Relaxed point defects in Hf5Si4 (P41212)

Each is one defect in a periodic cell, named by the atoms that it adds and removes. Nearby atoms may have rearranged, and its site needn't be the most stable one. Unless it was free, the lattice is the bulk crystal's, which may come from another functional.

One interstitial P atom (Hf40PSi32), relaxed in r2SCAN with the lattice free:
73
Lattice="6.9823 -6.9823 0 6.9665 -0.0158 -12.8958 14.0781 14.0781 -25.6952" pbc="T T T"
Hf 24.544 9.56 -36.976
Hf 21.07 13.082 -36.942
Hf 25.578 7.092 -34.957
Si 20.69 11.957 -34.535
Si 23.49 9.132 -34.445
Si 24.165 5.671 -32.999
Si 22.284 5.87 -31.461
Si 19.617 10.218 -31.311
Hf 21.065 8.013 -30.501
Hf 17.457 11.674 -30.438
Si 18.831 6.71 -29.808
P 22.259 5.854 -28.936
Hf 18.753 9.361 -28.935
Hf 20.1 7.048 -27.37
Hf 16.439 10.657 -27.433
Si 17.895 8.496 -26.56
Si 15.261 12.811 -26.41
Hf 19.98 3.624 -26.141
Hf 15.265 8.32 -25.742
Hf 17.57 6.034 -25.304
Si 15.46 10.93 -24.872
Si 19.619 1.128 -24.772
Hf 14.026 6.033 -24.136
Hf 17.522 2.55 -24.034
Si 18.981 4.623 -23.426
Si 16.156 7.423 -23.336
Hf 14.039 9.517 -22.914
Hf 16.298 4.782 -22.506
Hf 18.566 0.053 -22.07
Si 13.645 4.898 -21.736
Si 16.479 2.093 -21.555
Hf 15.032 7.044 -20.929
Hf 11.571 10.551 -20.895
Si 17.094 -1.396 -20.156
Si 13.005 8.47 -20.173
Hf 14.998 3.45 -19.761
Hf 12.716 5.79 -19.346
Hf 10.465 8.072 -18.901
Si 12.404 3.055 -18.64
Si 15.352 -1.021 -18.438
Hf 13.958 1.048 -17.743
Hf 10.447 4.576 -17.668
Si 16.076 2.502 -17.056
Si 16.006 -4.494 -17.042
Si 11.867 -0.323 -16.906
Hf 13.725 4.322 -16.808
Hf 13.969 -2.385 -16.538
Hf 11.706 2.329 -16.088
Hf 9.437 7.048 -15.638
Hf 9.713 0.31 -15.368
Si 14.358 2.168 -15.27
Si 11.533 -2.041 -15.12
Si 11.546 5.011 -15.134
Hf 9.459 3.588 -14.508
Hf 12.987 0.077 -14.433
Si 8.074 5.666 -13.737
Si 10.98 1.631 -13.536
Hf 12.945 -3.412 -13.274
Hf 8.245 1.319 -12.83
Hf 10.585 -0.963 -12.415
Si 12.547 -5.952 -12.003
Si 8.449 3.923 -12.02
Si 11.942 -2.444 -10.621
Si 9.138 0.39 -10.44
Hf 7 2.452 -10.106
Hf 9.253 -2.263 -9.67
Hf 4.502 3.496 -8.142
Hf 8.002 0.009 -8.039
Si 5.925 1.398 -7.404
Hf 8.001 -3.535 -6.872
Hf 5.715 -1.23 -6.434
Hf 3.429 1.037 -6.035
Si 7.325 -4.796 -2.368
